Relaxed structures from a DFT study of Se on Si's site at the triple Shockley stacking fault (5,3) on (0001) in SiC (P63mc); 4H polytype

They can include metastable forms, forms that only their symmetry keeps from distorting, and reference structures, such as a clean host or a free molecule. Many lattices were held, and may come from another functional. Learned potentials proposed many of the starting structures, and made any amorphous part.

A periodic cell with the fault and a point defect at one site (144 C, 1 Se and 143 Si atoms), relaxed in r2SCAN:
288
Lattice="9.2277 -5.3276 0 0 10.6552 0 -1.538 -0.8879 30.1988" pbc="T T T"
Si 4.614 -2.664 0.011
Si 7.69 -2.664 0.012
Si 0 0 0.011
Si 3.076 0 0.011
Si 6.152 0 0.011
Si 1.538 2.664 0.011
Si 4.614 2.664 0.011
Si 7.69 2.664 0.011
Si 0 5.327 0.011
Si 3.076 5.327 0.011
Si 6.152 5.328 0.011
Si 1.538 7.991 0.012
C 4.614 -2.664 1.903
C 7.69 -2.663 1.903
C 0.001 0 1.903
C 3.077 0 1.902
C 6.152 0 1.902
C 1.538 2.664 1.902
C 4.615 2.664 1.902
C 7.69 2.664 1.902
C 0.001 5.328 1.902
C 3.077 5.328 1.902
C 6.152 5.328 1.902
C 1.539 7.992 1.903
Si 6.152 -3.552 2.527
Si 1.539 -0.888 2.527
Si 4.614 -0.888 2.526
Si 7.69 -0.888 2.527
Si 0.001 1.776 2.527
Si 3.077 1.776 2.526
Si 6.152 1.776 2.526
Si 1.539 4.44 2.526
Si 4.615 4.44 2.526
Si 7.69 4.44 2.526
Si 0.001 7.104 2.527
Si 3.077 7.104 2.527
C 6.152 -3.552 4.411
C 1.539 -0.888 4.412
C 4.614 -0.888 4.411
C 7.69 -0.888 4.411
C 0.001 1.776 4.412
C 3.077 1.776 4.411
C 6.152 1.776 4.411
C 1.539 4.44 4.411
C 4.615 4.44 4.411
C 7.69 4.44 4.411
C 0.001 7.104 4.412
C 3.077 7.104 4.412
Si 7.69 -4.439 5.042
Si 3.077 -1.776 5.042
Si 6.152 -1.776 5.042
Si 1.539 0.888 5.042
Si 4.614 0.888 5.042
Si 7.69 0.888 5.043
Si 0.001 3.552 5.042
Si 3.076 3.552 5.042
Si 6.152 3.552 5.042
Si 1.538 6.216 5.042
Si 4.614 6.216 5.043
Si 0.001 8.88 5.043
C 7.69 -4.44 6.933
C 3.076 -1.776 6.933
C 6.152 -1.776 6.933
C 1.538 0.888 6.933
C 4.614 0.888 6.933
C 7.69 0.888 6.933
C 0 3.552 6.933
C 3.076 3.552 6.933
C 6.152 3.552 6.934
C 1.538 6.216 6.933
C 4.614 6.216 6.933
C 0 8.879 6.933
Si 6.152 -3.552 7.558
Si 1.538 -0.888 7.558
Si 4.614 -0.888 7.558
Si 7.69 -0.888 7.558
Si 0.001 1.776 7.557
Si 3.076 1.776 7.558
Si 6.152 1.776 7.558
Si 1.539 4.44 7.558
Si 4.614 4.44 7.558
Si 7.69 4.44 7.558
Si 0 7.104 7.558
Si 3.076 7.103 7.558
C 6.153 -3.552 9.443
C 1.539 -0.887 9.443
C 4.615 -0.888 9.443
C 7.691 -0.888 9.443
C 0.001 1.776 9.443
C 3.077 1.776 9.443
C 6.153 1.776 9.443
C 1.539 4.44 9.443
C 4.615 4.44 9.443
C 7.691 4.44 9.444
C 0.001 7.104 9.443
C 3.077 7.104 9.443
Si 4.615 -2.664 10.069
Si 7.691 -2.664 10.069
Si 0.001 0 10.07
Si 3.077 0 10.07
Si 6.153 0 10.07
Si 1.539 2.664 10.07
Si 4.615 2.664 10.07
Si 7.691 2.664 10.07
Si 0.001 5.328 10.069
Si 3.077 5.328 10.07
Si 6.153 5.328 10.07
Si 1.539 7.992 10.069
C 4.616 -2.663 11.955
C 7.692 -2.665 11.954
C 0.002 0 11.957
C 3.077 0 11.956
C 6.153 0 11.956
C 1.54 2.664 11.956
C 4.615 2.664 11.956
C 7.691 2.664 11.956
C 0.002 5.328 11.955
C 3.077 5.328 11.956
C 6.153 5.327 11.956
C 1.539 7.993 11.954
Si 7.691 -4.44 12.582
Si 3.077 -1.776 12.581
Si 6.155 -1.777 12.58
Si 1.54 0.889 12.583
Si 4.615 0.889 12.583
Si 7.692 0.888 12.582
Si 0.001 3.552 12.581
Si 3.078 3.551 12.583
Si 6.153 3.552 12.583
Si 1.539 6.218 12.58
Si 4.615 6.216 12.582
Si 0.001 8.879 12.582
C 7.69 -4.441 14.468
C 3.078 -1.776 14.467
C 6.157 -1.778 14.465
C 1.541 0.889 14.472
C 4.616 0.888 14.47
C 7.693 0.888 14.467
C 0.002 3.552 14.467
C 3.078 3.552 14.47
C 6.152 3.551 14.468
C 1.54 6.22 14.465
C 4.616 6.217 14.467
C 0 8.879 14.468
Si 6.153 -3.552 15.095
Si 1.537 -0.89 15.091
Si 4.621 -0.891 15.085
Si 7.692 -0.887 15.095
Si -0.002 1.775 15.091
Si 3.08 1.778 15.1
Si 6.155 1.776 15.097
Si 1.539 4.446 15.085
Si 4.616 4.442 15.097
Si 7.688 4.438 15.096
Si 0.001 7.104 15.095
Si 3.078 7.104 15.095
C 6.153 -3.553 16.981
C 1.537 -0.891 16.978
C 4.624 -0.893 16.967
C 7.692 -0.889 16.983
C -0.003 1.776 16.978
C 3.082 1.778 16.999
C 6.156 1.773 16.976
C 1.539 4.45 16.967
C 4.614 4.443 16.976
C 7.688 4.438 16.981
C 0.001 7.104 16.981
C 3.077 7.105 16.983
Si 4.617 -2.666 17.61
Si 7.686 -2.663 17.617
Si -0.004 -0.003 17.61
Si 3.087 -0.01 17.568
Si 6.155 0.004 17.611
Si 1.536 2.677 17.568
Si 4.633 2.674 17.645
Si 7.688 2.662 17.619
Si 0 5.33 17.61
Si 3.082 5.327 17.611
Si 6.15 5.326 17.619
Si 1.537 7.986 17.617
C 4.613 -2.667 19.508
C 7.671 -2.66 19.511
C 3.093 -0.142 19.451
C -0.008 -0.006 19.499
C 6.16 0.005 19.507
C 1.424 2.748 19.451
C 4.701 2.714 19.478
C 7.706 2.659 19.513
C -0.002 5.327 19.508
C 3.085 5.331 19.507
C 6.157 5.342 19.513
C 1.533 7.972 19.511
Si 6.149 -3.553 20.136
Si 4.659 -0.906 20.14
Si 7.692 -0.888 20.136
Si 6.141 1.792 20.125
Si 4.623 4.421 20.125
Si 7.683 4.435 20.13
Si 1.546 4.487 20.14
Si -0.002 7.1 20.136
Si 3.078 7.104 20.136
Si 1.505 -0.915 20.151
Si -0.039 1.759 20.151
Se 2.644 1.526 20.335
C 6.151 -3.548 22.026
C 1.539 -0.905 22.038
C 4.617 -0.882 22.026
C 7.693 -0.886 22.024
C -0.013 1.784 22.038
C 6.164 1.778 22.023
C 1.545 4.438 22.026
C 4.623 4.448 22.023
C 7.693 4.441 22.025
C 0.004 7.099 22.026
C 3.08 7.104 22.025
C 3.104 1.791 22.204
Si 7.682 -4.439 22.66
Si 3.077 -1.781 22.658
Si 6.16 -1.777 22.656
Si 1.506 0.869 22.669
Si 4.667 0.881 22.682
Si 7.696 0.888 22.651
Si -0.003 3.554 22.658
Si 3.097 3.6 22.682
Si 6.154 3.552 22.651
Si 1.542 6.222 22.656
Si 4.618 6.22 22.651
Si -0.003 8.871 22.66
C 7.687 -4.443 24.546
C 3.078 -1.776 24.544
C 6.154 -1.777 24.542
C 7.691 0.886 24.541
C 0.001 3.553 24.544
C 6.151 3.551 24.541
C 1.539 6.217 24.542
C 4.613 6.216 24.542
C -0.004 8.877 24.546
C 1.525 0.88 24.56
C 4.619 0.883 24.558
C 3.075 3.557 24.558
Si 4.616 -2.664 25.175
Si 7.691 -2.666 25.174
Si -0.007 -0.005 25.185
Si 3.072 -0.003 25.178
Si 6.158 -0.005 25.183
Si 1.534 2.661 25.178
Si 4.616 2.665 25.178
Si 7.688 2.662 25.175
Si 0.001 5.328 25.175
Si 3.076 5.334 25.183
Si 6.15 5.326 25.175
Si 1.537 7.992 25.174
C 4.615 -2.664 27.068
C 7.69 -2.665 27.067
C -0.004 -0.003 27.074
C 3.076 -0.001 27.07
C 6.155 -0.002 27.072
C 1.538 2.663 27.07
C 4.614 2.663 27.069
C 7.689 2.662 27.068
C 0.001 5.328 27.068
C 3.076 5.33 27.072
C 6.15 5.327 27.068
C 1.538 7.992 27.067
Si 7.688 -4.441 27.694
Si 3.076 -1.776 27.693
Si 6.153 -1.777 27.694
Si 1.537 0.887 27.693
Si 4.614 0.887 27.693
Si 7.691 0.887 27.694
Si 0 3.552 27.693
Si 3.076 3.552 27.693
Si 6.152 3.551 27.693
Si 1.538 6.217 27.694
Si 4.615 6.216 27.694
Si -0.001 8.878 27.694
C 7.689 -4.44 29.579
C 3.076 -1.776 29.578
C 6.152 -1.777 29.579
C 1.538 0.888 29.579
C 4.614 0.888 29.578
C 7.69 0.888 29.579
C 0 3.552 29.578
C 3.076 3.552 29.578
C 6.152 3.552 29.579
C 1.538 6.216 29.579
C 4.614 6.216 29.579
C 0 8.878 29.579

A periodic cell with the fault and a point defect at one site (144 C, 1 Se and 143 Si atoms), relaxed in r2SCAN:
288
Lattice="9.2277 -5.3276 0 0 10.6552 0 -1.538 -0.8879 30.1988" pbc="T T T"
Si 9.225 -5.323 -0.001
Si 7.692 -2.666 0.007
Si 6.157 -0.003 -0.003
Si 1.52 2.674 0.033
Si 7.694 2.665 0.005
Si 0.003 5.326 0.007
Si 3.071 5.328 -0.001
Si 6.152 5.33 -0.002
Si 1.536 7.99 -0.002
Si 4.615 7.987 0.005
C 3.058 -0.143 1.837
C 4.729 2.75 1.837
C 4.619 -2.683 1.899
C 7.673 -2.668 1.901
C -0.008 0.006 1.895
C 6.161 -0.005 1.887
C 1.447 2.716 1.864
C 7.709 2.669 1.899
C -0.004 5.344 1.901
C 3.067 5.332 1.895
C 6.154 5.328 1.896
C 1.539 7.989 1.896
Si 6.153 -3.554 2.524
Si 1.492 -0.905 2.527
Si 4.647 -0.914 2.538
Si 7.698 -0.892 2.518
Si 0.012 1.794 2.512
Si 6.191 1.76 2.538
Si 1.528 4.42 2.512
Si 7.688 4.441 2.523
Si 4.606 4.488 2.527
Si 0.003 7.104 2.524
Si 3.074 7.105 2.523
Se 3.519 1.52 2.72
C 6.147 -3.556 4.413
C 1.535 -0.881 4.412
C 4.612 -0.904 4.426
C 7.686 -0.886 4.412
C -0.013 1.779 4.411
C 6.165 1.785 4.426
C 1.529 4.449 4.411
C 4.606 4.439 4.412
C 7.686 4.443 4.413
C 0.001 7.109 4.413
C 3.071 7.105 4.413
C 3.049 1.791 4.585
Si 7.683 -4.438 5.043
Si -0.003 3.553 5.044
Si 1.533 6.22 5.043
Si 4.61 6.222 5.047
Si -0.008 8.879 5.047
Si 3.074 -1.779 5.051
Si 6.153 -1.784 5.051
Si 1.486 0.882 5.071
Si 4.645 0.87 5.065
Si 7.697 0.89 5.051
Si 3.055 3.599 5.071
Si 6.154 3.555 5.051
C 7.687 -4.44 6.939
C 3.073 -1.775 6.944
C 6.153 -1.779 6.943
C 7.692 0.887 6.943
C -0.001 3.551 6.941
C 6.149 3.553 6.944
C 1.536 6.216 6.939
C 4.612 6.217 6.94
C -0.003 8.879 6.94
C 1.532 0.884 6.954
C 4.626 0.88 6.958
C 3.075 3.558 6.954
Si 6.151 -3.553 7.567
Si 1.535 -0.892 7.573
Si 4.616 -0.892 7.573
Si 7.69 -0.889 7.568
Si -0.006 1.778 7.571
Si 3.08 1.773 7.568
Si 6.156 1.775 7.573
Si 1.533 4.443 7.571
Si 4.615 4.443 7.573
Si 7.688 4.441 7.567
Si 0 7.103 7.567
Si 3.073 7.104 7.567
C 6.151 -3.552 9.454
C 1.536 -0.889 9.457
C 4.613 -0.891 9.458
C 7.689 -0.888 9.454
C -0.002 1.776 9.456
C 3.075 1.776 9.454
C 6.153 1.777 9.458
C 1.536 4.44 9.456
C 4.614 4.441 9.457
C 7.689 4.44 9.453
C -0.001 7.104 9.454
C 3.075 7.103 9.453
Si 4.613 -2.665 10.082
Si 7.688 -2.663 10.082
Si -0.001 0 10.082
Si 3.075 -0.001 10.081
Si 6.151 0 10.082
Si 1.537 2.664 10.081
Si 4.614 2.664 10.081
Si 7.69 2.665 10.082
Si -0.002 5.328 10.082
Si 3.075 5.328 10.081
Si 6.152 5.328 10.082
Si 1.537 7.99 10.082
C 4.613 -2.665 11.968
C 7.689 -2.663 11.968
C -0.001 0 11.968
C 3.075 0 11.967
C 6.151 0 11.968
C 1.537 2.664 11.967
C 4.613 2.664 11.967
C 7.69 2.665 11.968
C -0.001 5.328 11.967
C 3.075 5.328 11.967
C 6.152 5.328 11.968
C 1.538 7.991 11.968
Si 7.689 -4.439 12.594
Si 3.076 -1.776 12.594
Si 6.151 -1.776 12.594
Si 1.537 0.888 12.594
Si 4.613 0.888 12.594
Si 7.689 0.889 12.594
Si -0.001 3.552 12.593
Si 3.075 3.552 12.593
Si 6.152 3.552 12.594
Si 1.537 6.216 12.594
Si 4.613 6.215 12.594
Si 0 8.88 12.594
C 7.69 -4.439 14.48
C 3.076 -1.775 14.48
C 6.151 -1.775 14.48
C 1.538 0.889 14.48
C 4.614 0.888 14.48
C 7.69 0.889 14.48
C 0 3.552 14.48
C 3.076 3.552 14.48
C 6.152 3.552 14.48
C 1.538 6.216 14.48
C 4.614 6.216 14.48
C 0 8.88 14.48
Si 6.152 -3.551 15.106
Si 1.538 -0.887 15.106
Si 4.614 -0.887 15.106
Si 7.689 -0.887 15.105
Si 0 1.777 15.106
Si 3.076 1.776 15.105
Si 6.151 1.776 15.106
Si 1.538 4.44 15.106
Si 4.614 4.44 15.106
Si 7.69 4.44 15.106
Si 0 7.104 15.106
Si 3.076 7.104 15.106
C 6.152 -3.551 16.991
C 1.538 -0.887 16.991
C 4.614 -0.887 16.991
C 7.69 -0.887 16.991
C 0 1.777 16.991
C 3.076 1.777 16.991
C 6.152 1.777 16.991
C 1.538 4.441 16.991
C 4.614 4.44 16.991
C 7.69 4.441 16.991
C 0 7.104 16.991
C 3.076 7.104 16.991
Si 4.614 -2.663 17.621
Si 7.69 -2.663 17.621
Si 0 0.001 17.622
Si 3.076 0.001 17.622
Si 6.152 0.001 17.622
Si 1.538 2.665 17.621
Si 4.614 2.664 17.621
Si 7.69 2.665 17.621
Si 0 5.328 17.622
Si 3.076 5.328 17.622
Si 6.152 5.328 17.622
Si 1.538 7.992 17.621
C 4.614 -2.663 19.512
C 7.689 -2.663 19.512
C 0 0.001 19.512
C 3.075 0.001 19.513
C 6.151 0 19.512
C 1.538 2.664 19.512
C 4.613 2.664 19.512
C 7.689 2.664 19.512
C 0 5.328 19.512
C 3.075 5.328 19.512
C 6.151 5.328 19.512
C 1.537 7.992 19.512
Si 6.151 -3.551 20.137
Si 1.537 -0.887 20.137
Si 4.613 -0.887 20.137
Si 7.689 -0.888 20.137
Si -0.001 1.776 20.137
Si 3.075 1.776 20.137
Si 6.151 1.776 20.136
Si 1.537 4.44 20.137
Si 4.613 4.44 20.136
Si 7.689 4.44 20.136
Si -0.001 7.104 20.136
Si 3.075 7.104 20.136
C 6.151 -3.552 22.021
C 1.537 -0.888 22.022
C 4.613 -0.888 22.022
C 7.689 -0.888 22.022
C -0.001 1.776 22.022
C 3.075 1.776 22.022
C 6.15 1.776 22.021
C 1.537 4.44 22.022
C 4.612 4.44 22.021
C 7.688 4.44 22.021
C -0.002 7.104 22.021
C 3.075 7.104 22.021
Si 7.689 -4.44 22.648
Si 3.075 -1.776 22.648
Si 6.151 -1.776 22.648
Si 1.537 0.888 22.648
Si 4.612 0.888 22.648
Si 7.688 0.888 22.647
Si -0.001 3.552 22.648
Si 3.074 3.552 22.648
Si 6.15 3.552 22.647
Si 1.537 6.216 22.647
Si 4.613 6.216 22.647
Si -0.001 8.879 22.648
C 7.689 -4.44 24.534
C 3.075 -1.776 24.534
C 6.151 -1.777 24.533
C 1.537 0.888 24.534
C 4.613 0.887 24.534
C 7.688 0.887 24.532
C -0.001 3.551 24.534
C 3.074 3.552 24.534
C 6.15 3.551 24.532
C 1.536 6.216 24.532
C 4.613 6.216 24.532
C -0.002 8.879 24.534
Si 4.614 -2.664 25.164
Si 7.689 -2.664 25.166
Si -0.001 0 25.165
Si 3.074 0 25.166
Si 6.152 -0.001 25.164
Si 1.536 2.663 25.165
Si 4.613 2.664 25.163
Si 7.687 2.662 25.162
Si -0.001 5.328 25.164
Si 3.075 5.33 25.162
Si 6.15 5.327 25.164
Si 1.537 7.991 25.163
C 4.615 -2.664 27.056
C 7.69 -2.665 27.056
C -0.001 0 27.058
C 3.074 0 27.059
C 6.152 -0.002 27.056
C 1.537 2.664 27.058
C 4.613 2.664 27.055
C 7.685 2.662 27.053
C -0.001 5.329 27.055
C 3.075 5.332 27.052
C 6.15 5.326 27.055
C 1.537 7.991 27.055
Si 7.687 -4.44 27.683
Si 3.078 -1.779 27.677
Si 6.154 -1.778 27.682
Si 1.534 0.889 27.686
Si 4.616 0.887 27.677
Si 7.689 0.887 27.681
Si -0.001 3.554 27.683
Si 3.075 3.558 27.671
Si 6.15 3.552 27.681
Si 1.536 6.216 27.681
Si 4.614 6.216 27.681
Si -0.006 8.876 27.671
C 7.686 -4.443 29.561
C 3.078 -1.779 29.563
C 6.155 -1.778 29.567
C 1.533 0.891 29.584
C 4.617 0.888 29.564
C 7.689 0.887 29.567
C 0.001 3.556 29.561
C 3.076 3.562 29.553
C 6.15 3.551 29.569
C 1.538 6.217 29.569
C 4.614 6.216 29.567
C -0.009 8.874 29.553
Si 1.528 -0.897 30.154
Si 3.079 1.789 30.154

A periodic cell with the fault and a point defect at one site (144 C, 1 Se and 143 Si atoms), relaxed in r2SCAN:
288
Lattice="9.2277 -5.3276 0 0 10.6552 0 -1.538 -0.8879 30.1988" pbc="T T T"
Si 4.617 -2.667 0.006
Si 7.686 -2.663 0.006
Si 0 0 0
Si 6.153 0.001 0
Si 9.226 0.004 0.006
Si 7.695 2.665 0.006
Si 3.077 5.329 0
Si 6.155 5.332 0.006
Si 1.537 7.988 0.006
C 3.077 -0.236 1.836
C 1.341 2.781 1.839
C 4.812 2.78 1.84
C 4.626 -2.693 1.902
C 7.661 -2.658 1.902
C 0.004 0.002 1.898
C 6.15 0.002 1.898
C 7.72 2.67 1.902
C 3.077 5.326 1.899
C -0.019 5.352 1.902
C 6.173 5.352 1.902
C 1.527 7.962 1.902
Si 6.153 -3.551 2.53
Si 1.514 -0.933 2.526
Si 4.64 -0.933 2.526
Si 7.689 -0.886 2.524
Si -0.05 1.778 2.527
Se 3.076 1.777 2.512
Si 6.203 1.777 2.527
Si 7.693 4.442 2.524
Si 1.513 4.485 2.527
Si 4.641 4.485 2.527
Si 0 7.104 2.53
Si 3.077 7.103 2.524
C 6.153 -3.551 4.42
C 1.536 -0.891 4.416
C 4.618 -0.891 4.416
C 7.691 -0.887 4.415
C -0.004 1.776 4.416
C 6.157 1.776 4.416
C 1.537 4.446 4.416
C 4.617 4.446 4.416
C 7.69 4.441 4.415
C 0.001 7.105 4.42
C 3.077 7.105 4.415
C 3.077 1.778 4.558
Si 3.077 -1.777 5.049
Si -0.001 3.554 5.049
Si 6.154 3.554 5.049
Si 7.686 -4.44 5.052
Si 6.157 -1.778 5.052
Si 1.511 0.873 5.07
Si 4.642 0.873 5.07
Si 7.695 0.887 5.052
Si 3.077 3.585 5.071
Si 1.538 6.222 5.052
Si 4.616 6.222 5.052
Si -0.003 8.877 5.052
C 7.688 -4.441 6.944
C 3.075 -1.774 6.943
C 6.153 -1.777 6.944
C 7.691 0.887 6.944
C 0.001 3.551 6.943
C 6.15 3.551 6.943
C 1.538 6.218 6.944
C 4.613 6.218 6.944
C -0.003 8.879 6.944
C 1.529 0.883 6.954
C 4.622 0.883 6.954
C 3.075 3.562 6.955
Si 6.151 -3.552 7.57
Si 1.535 -0.892 7.574
Si 4.616 -0.892 7.574
Si 7.69 -0.888 7.57
Si -0.005 1.776 7.574
Si 3.075 1.776 7.565
Si 6.156 1.776 7.574
Si 1.535 4.444 7.575
Si 4.616 4.444 7.574
Si 7.688 4.439 7.57
Si 0 7.104 7.57
Si 3.075 7.105 7.57
C 6.151 -3.552 9.456
C 1.537 -0.89 9.458
C 4.613 -0.89 9.458
C 7.689 -0.888 9.456
C -0.002 1.776 9.458
C 3.075 1.775 9.453
C 6.152 1.776 9.458
C 1.535 4.44 9.458
C 4.614 4.44 9.458
C 7.689 4.439 9.456
C -0.001 7.103 9.456
C 3.075 7.103 9.456
Si 4.613 -2.665 10.085
Si 7.688 -2.664 10.085
Si -0.001 -0.001 10.083
Si 3.075 -0.001 10.083
Si 6.151 -0.001 10.083
Si 1.537 2.663 10.083
Si 4.613 2.663 10.083
Si 7.69 2.664 10.084
Si -0.002 5.327 10.085
Si 3.075 5.327 10.083
Si 6.152 5.327 10.084
Si 1.537 7.99 10.085
C 4.613 -2.665 11.97
C 7.689 -2.664 11.97
C -0.001 -0.001 11.969
C 3.075 -0.001 11.969
C 6.151 -0.001 11.969
C 1.538 2.663 11.969
C 4.613 2.663 11.969
C 7.69 2.663 11.97
C -0.001 5.327 11.97
C 3.075 5.327 11.969
C 6.152 5.327 11.97
C 1.537 7.99 11.97
Si 7.689 -4.44 12.596
Si 3.075 -1.777 12.596
Si 6.151 -1.777 12.596
Si 1.538 0.887 12.596
Si 4.613 0.887 12.596
Si 7.689 0.887 12.596
Si -0.001 3.551 12.596
Si 3.075 3.551 12.596
Si 6.151 3.551 12.596
Si 1.537 6.215 12.596
Si 4.613 6.215 12.597
Si 0 8.879 12.596
C 7.69 -4.441 14.482
C 3.076 -1.777 14.482
C 6.151 -1.777 14.482
C 1.538 0.887 14.482
C 4.614 0.887 14.482
C 7.689 0.887 14.482
C 0 3.551 14.482
C 3.076 3.551 14.482
C 6.152 3.551 14.482
C 1.538 6.214 14.482
C 4.614 6.214 14.482
C 0 8.878 14.482
Si 6.152 -3.553 15.108
Si 1.538 -0.889 15.108
Si 4.614 -0.889 15.108
Si 7.69 -0.889 15.108
Si 0 1.775 15.108
Si 3.076 1.775 15.108
Si 6.151 1.775 15.108
Si 1.538 4.439 15.108
Si 4.614 4.439 15.108
Si 7.69 4.439 15.108
Si 0 7.103 15.108
Si 3.076 7.102 15.108
C 6.152 -3.553 16.993
C 1.538 -0.889 16.994
C 4.614 -0.889 16.993
C 7.69 -0.889 16.993
C 0 1.775 16.994
C 3.076 1.775 16.993
C 6.151 1.775 16.993
C 1.538 4.439 16.993
C 4.614 4.439 16.993
C 7.69 4.439 16.993
C 0 7.102 16.993
C 3.076 7.102 16.993
Si 4.614 -2.665 17.624
Si 7.69 -2.665 17.624
Si 0 -0.001 17.625
Si 3.076 -0.001 17.625
Si 6.152 -0.001 17.624
Si 1.538 2.663 17.625
Si 4.614 2.663 17.624
Si 7.689 2.663 17.624
Si 0 5.327 17.624
Si 3.076 5.327 17.624
Si 6.152 5.326 17.624
Si 1.538 7.99 17.624
C 4.614 -2.665 19.515
C 7.69 -2.665 19.515
C 0 -0.001 19.516
C 3.076 -0.001 19.516
C 6.152 -0.001 19.515
C 1.538 2.663 19.516
C 4.614 2.663 19.515
C 7.69 2.663 19.515
C 0 5.327 19.515
C 3.076 5.327 19.515
C 6.152 5.327 19.515
C 1.538 7.991 19.515
Si 6.152 -3.553 20.14
Si 1.538 -0.889 20.14
Si 4.614 -0.889 20.14
Si 7.69 -0.889 20.14
Si 0 1.775 20.14
Si 3.076 1.775 20.14
Si 6.151 1.775 20.14
Si 1.538 4.439 20.14
Si 4.613 4.439 20.14
Si 7.689 4.439 20.14
Si 0 7.103 20.14
Si 3.076 7.103 20.14
C 6.152 -3.553 22.025
C 1.537 -0.889 22.026
C 4.613 -0.889 22.026
C 7.69 -0.889 22.025
C 0 1.775 22.026
C 3.075 1.775 22.026
C 6.151 1.775 22.025
C 1.537 4.439 22.025
C 4.613 4.439 22.025
C 7.689 4.439 22.025
C -0.001 7.103 22.025
C 3.075 7.103 22.025
Si 7.69 -4.441 22.652
Si 3.076 -1.776 22.653
Si 6.152 -1.777 22.651
Si 1.538 0.887 22.652
Si 4.613 0.887 22.652
Si 7.689 0.887 22.65
Si 0 3.551 22.653
Si 3.075 3.551 22.652
Si 6.151 3.551 22.651
Si 1.538 6.215 22.651
Si 4.613 6.215 22.65
Si -0.001 8.879 22.652
C 7.69 -4.441 24.539
C 3.076 -1.776 24.539
C 6.152 -1.777 24.535
C 1.538 0.888 24.538
C 4.613 0.887 24.539
C 7.689 0.888 24.535
C 0 3.551 24.539
C 3.075 3.551 24.539
C 6.151 3.551 24.535
C 1.538 6.216 24.535
C 4.614 6.215 24.535
C -0.001 8.88 24.539
Si 4.615 -2.665 25.166
Si 7.69 -2.664 25.169
Si 0.002 0.001 25.172
Si 3.074 0.001 25.172
Si 6.153 -0.001 25.167
Si 1.538 2.662 25.172
Si 4.614 2.664 25.169
Si 7.688 2.663 25.166
Si 0 5.329 25.167
Si 3.075 5.329 25.167
Si 6.15 5.326 25.167
Si 1.538 7.991 25.169
C 4.618 -2.665 27.056
C 7.691 -2.664 27.06
C 0.002 0.001 27.066
C 3.074 0.001 27.066
C 6.155 -0.002 27.057
C 1.538 2.662 27.066
C 4.613 2.664 27.06
C 7.686 2.663 27.056
C 0.001 5.332 27.057
C 3.076 5.332 27.057
C 6.149 5.325 27.057
C 1.538 7.993 27.06
Si 7.685 -4.443 27.68
Si 3.082 -1.778 27.68
Si 6.154 -1.776 27.686
Si 1.538 0.888 27.702
Si 4.619 0.885 27.681
Si 7.69 0.888 27.684
Si 0.001 3.558 27.68
Si 3.076 3.558 27.68
Si 6.151 3.551 27.686
Si 1.538 6.218 27.686
Si 4.614 6.216 27.684
Si -0.005 8.877 27.68
C 7.679 -4.444 29.561
C 3.088 -1.783 29.56
C 6.155 -1.776 29.574
C 1.539 0.888 29.619
C 4.626 0.883 29.561
C 7.69 0.889 29.569
C 0 3.566 29.561
C 3.078 3.566 29.561
C 6.15 3.551 29.574
C 1.539 6.219 29.574
C 4.615 6.216 29.569
C -0.011 8.872 29.56
Si 1.539 -0.929 30.182
Si -0.034 1.797 30.182
Si 3.111 1.797 30.182
